Relaxed surfaces of MgAlF6NO (Ima2)

Miller indices refer to the conventional cell with roughly a = 7.2 Å, b = 9.8 Å, c = 6.8 Å. A slab's termination, or an adsorbate's site, needn't be the most stable one. Unless it was free, the lattice is the bulk crystal's, which may come from another functional.

A (110) slab (4 Al, 24 F, 4 Mg, 4 N and 4 O atoms), relaxed in r2SCAN+rVV10 with the first 18 atoms held:
40
Lattice="6.9909 0 0 3.4955 6.082 0 0 0 25.8554" pbc="T T F"
F 2.08 2.661 10.832
F 3.472 0.521 10.876
F 4.864 2.689 10.879
Al 1.717 0.946 11.183
Al 5.212 0.966 11.198
Mg 3.448 3.997 11.19
F 6.967 1.391 11.505
F 4.864 5.305 11.502
F 9.071 5.333 11.548
F 2.08 1.152 12.922
F 4.864 1.205 12.934
F 3.477 3.684 13.161
O 6.565 4.148 13.496
N 5.854 4.806 13.971
Mg 3.448 1.912 14.077
N 9.349 5.1 14.184
O 10.06 5.758 14.659
F 3.477 0.14 14.994
F 3.038 5.179 6.826
O 3.11 2.744 7.322
F 7.01 1.994 7.566
N 2.479 3.56 7.689
Mg 6.947 0.168 8.35
N 6.162 3.173 8.753
O 6.925 3.705 9.322
F 3.536 4.489 9.253
F 1.43 0.696 9.424
F 5.52 0.743 9.447
F 1.969 2.765 15.12
F 4.791 2.548 15.273
F 5.497 4.582 16.372
F 6.91 2.356 16.627
Al 1.628 2.81 16.825
Al 5.127 2.865 17.022
Mg 6.818 5.9 16.965
F 8.131 4.462 17.111
F 3.305 3.306 17.226
F 4.685 1.146 17.343
F 1.983 1.191 17.361
F 5.595 3.384 18.56

A (010) slab (6 Al, 36 F, 6 Mg, 6 N and 6 O atoms), relaxed in r2SCAN+rVV10:
60
Lattice="6.9909 0 0 0 7.1221 0 0 0 29.1114" pbc="T T F"
F 5.297 6.095 8.052
F 1.712 6.246 8.087
Mg 6.964 6.858 8.127
F 0.163 1.488 8.487
O 2.911 1.855 8.502
F 1.34 3.84 8.626
F 5.646 3.691 8.924
F 3.488 4.876 9.238
N 2.172 2.114 9.255
Al 1.803 5.224 9.62
Al 5.163 5.207 9.663
F 6.985 5.711 9.811
N 5.872 2.05 10.167
F 4.815 6.749 10.511
F 2.168 6.691 10.565
O 6.547 2.271 10.986
F 1.875 4.223 11.058
F 3.537 1.942 11.217
F 5.014 4.394 11.213
Mg 3.47 0.126 11.968
Mg 3.423 3.638 12.156
F 3.425 5.462 12.956
F 4.874 0.518 13.31
F 2.082 0.561 13.313
F 2.072 3.124 13.436
F 4.834 3.054 13.358
O 6.492 5.348 13.646
F 6.958 1.762 14.015
Al 5.203 1.784 14.546
N 5.795 5.4 14.469
Al 1.708 1.784 14.565
N 2.299 5.4 14.642
F 3.463 1.762 15.096
O 2.996 5.348 15.466
F 5.568 3.124 15.676
F 1.379 0.518 15.801
F 5.577 0.561 15.799
F 1.339 3.054 15.753
F 6.921 5.462 16.156
Mg 6.918 3.638 16.956
Mg 6.965 0.126 17.144
F 0.041 1.942 17.895
F 1.519 4.394 17.899
O 3.051 2.271 18.125
F 5.37 4.223 18.053
F 5.664 6.691 18.547
F 1.319 6.749 18.601
N 2.376 2.05 18.944
F 3.489 5.711 19.3
Al 1.667 5.207 19.448
Al 5.299 5.224 19.491
N 5.668 2.114 19.857
F 6.983 4.876 19.873
F 2.151 3.691 20.187
F 4.835 3.84 20.485
F 3.658 1.488 20.624
O 6.407 1.855 20.609
F 5.207 6.246 21.025
Mg 3.468 6.858 20.984
F 1.801 6.095 21.059

A (110) slab (4 Al, 24 F, 4 Mg, 4 N and 4 O atoms), relaxed in r2SCAN+rVV10 with the first 15 atoms held:
40
Lattice="6.9909 0 0 3.4955 6.082 0 0 0 25.6404" pbc="T T F"
Mg 6.944 2.085 10.963
Al 5.212 5.136 10.971
Al 8.708 5.116 10.956
F 5.576 3.421 11.321
F 8.36 3.393 11.275
F 6.967 5.561 11.278
F 9.071 5.322 12.695
F 4.864 5.375 12.707
F 6.973 1.772 12.934
O 3.069 2.236 13.269
N 2.358 2.894 13.744
Mg 6.944 0 13.85
N 5.854 3.188 13.957
O 6.565 3.846 14.432
F 3.477 4.31 14.767
F 7.28 4.966 6.67
N 4.693 0.629 7.191
O 5.777 0.425 7.258
Mg 6.95 4.133 8.293
F 6.895 2.418 8.95
F 5.53 4.923 9.197
F 8.408 4.854 9.202
N 3.011 1.739 9.334
O 3.566 2.171 10.166
F 5.568 0.74 10.601
F 1.385 0.778 10.62
F 3.477 4.688 10.621
F 1.38 0.621 14.939
F 5.584 0.824 14.941
F 2.094 2.649 16.078
F 3.478 0.475 16.268
F 4.828 2.679 16.382
Al 1.749 0.925 16.683
Al 5.191 0.943 16.729
Mg 3.446 3.983 16.71
F 6.979 1.402 16.985
F 9.095 5.312 16.976
F 4.82 5.321 17.07
F 2.284 1.484 18.264
F 4.717 1.197 18.405

A (011) slab (8 Al, 48 F, 8 Mg, 8 N and 8 O atoms), relaxed in r2SCAN+rVV10 with the first 24 atoms held:
80
Lattice="7.0149 0 0 -0.216 12.2723 0 0 0 25.7262" pbc="T T F"
Al 3.435 4.09 11.735
Al 6.834 10.227 11.735
N 5.681 1.281 12.16
N 2.066 7.417 12.16
O 6.606 1.826 12.271
O 2.99 7.962 12.271
F 3.437 2.596 12.717
F 2.129 4.817 12.717
F 6.837 8.732 12.717
F 5.528 10.953 12.717
F 4.678 4.823 12.863
F 1.063 10.959 12.863
F 5.011 0.886 14.084
F 1.395 7.022 14.084
F 2.12 0.678 14.212
F 6.827 4.594 14.212
F 5.519 6.814 14.212
F 3.212 10.73 14.212
Mg 3.46 2.039 14.58
Mg 1.652 5.107 14.58
Al 5.159 5.106 14.601
Mg 6.86 8.175 14.58
Al 1.544 11.243 14.601
Mg 5.052 11.243 14.58
F 1.008 2.505 7.325
F 2.12 4.751 8.339
F 6.813 8.768 8.315
F 5.578 10.885 8.311
F 3.419 2.552 8.427
F 4.932 4.944 8.393
F 1.327 11.113 8.371
Al 1.722 3.047 8.786
F 4.731 7.574 8.752
F 3.515 9.697 8.847
Mg 0.092 0.017 8.858
F 5.684 1.257 8.905
Mg 5.22 3.097 8.912
Mg 3.423 6.074 8.887
F 2.039 7.4 8.928
Mg 1.606 9.259 8.878
Al 5.223 9.263 8.887
N 3.25 0.219 9.197
N 6.868 5.762 9.24
F 0.054 3.626 9.349
F 1.422 1.336 9.473
O 3.296 12.239 10.213
O 6.734 6.052 10.272
F 2.245 3.442 10.516
F 5.554 9.412 10.584
F 4.772 3.379 10.744
F 3.524 5.638 10.736
F 1.132 9.518 10.703
F 6.781 11.658 10.671
F 3.5 5.613 14.919
F 4.799 3.397 14.96
F 5.337 9.347 15.01
F 1.17 9.534 14.964
F -0.129 11.732 14.967
F 1.934 3.225 15.052
N 3.602 8.311 15.275
N 0.082 2.183 15.413
O 3.459 8.218 16.34
F 2.043 11.528 16.321
F 3.507 1.506 16.427
F 5.575 5.363 16.354
F 1.46 5.682 16.426
F 6.849 7.472 16.415
F 4.592 11.598 16.435
O 6.952 2.103 16.477
Al -0.028 5.878 17.327
Al 3.475 0.04 17.49
F 0.182 4.213 17.88
N 2.176 2.722 18.007
F 2.05 0.759 18.347
N 5.175 10.237 18.276
F 3.295 10.722 18.389
F 4.636 0.738 18.558
O 2.825 3.149 18.763
F 6.744 6.614 18.803
O 5.738 10.883 18.943

A (001) slab (6 Al, 36 F, 6 Mg, 6 N and 6 O atoms), relaxed in r2SCAN+rVV10 with the first 28 atoms held:
60
Lattice="7.1221 0 0 0 9.8609 0 0 0 24.8064" pbc="T T F"
Al 5.342 2.453 10.292
Al 1.781 7.408 10.292
F 4.053 3.638 10.655
F 6.63 3.638 10.655
F 0.492 6.223 10.655
F 3.069 6.223 10.655
N 1.781 2.284 10.933
N 5.342 7.577 10.933
O 1.781 1.472 11.644
O 5.342 8.389 11.644
F 5.342 1.928 12.047
Mg 0 4.93 12.024
Mg 3.561 4.93 12.024
F 1.781 7.933 12.047
F 1.781 4.031 12.053
F 5.342 5.83 12.053
F 4.074 3.688 13.439
F 6.609 3.688 13.439
F 0.513 6.173 13.439
F 3.048 6.173 13.439
Al 5.342 2.477 13.788
Al 1.781 7.383 13.788
F 4.053 1.292 14.151
F 6.63 1.292 14.151
F 0.492 8.568 14.151
F 3.069 8.568 14.151
N 1.781 2.647 14.429
N 5.342 7.214 14.429
F 3.918 1.315 7.005
F 3.204 8.546 7.005
N 3.704 3.045 7.261
N 3.418 6.816 7.261
O 2.831 3.222 7.914
O 4.291 6.639 7.914
Mg 3.561 0 8.445
F 1.7 0.64 8.432
F 5.422 9.221 8.432
F 5.451 2.859 8.592
F 1.672 7.002 8.592
Mg 0 0 8.791
F 4.035 1.247 9.967
F 3.087 8.614 9.967
F 6.658 1.232 10.142
F 0.464 8.629 10.142
O 1.78 3.427 15.176
O 5.342 6.434 15.176
Mg 0 0 15.496
Mg 3.561 0 15.497
F 1.781 0.782 15.553
F 5.341 3.099 15.59
F 1.781 6.762 15.59
F 5.342 9.079 15.553
F 4.002 1.304 16.986
F 6.681 1.304 16.986
F 0.441 8.557 16.986
F 3.12 8.557 16.986
Al 5.342 2.317 17.126
Al 1.78 7.544 17.126
F 5.342 3.419 18.328
F 1.78 6.442 18.328
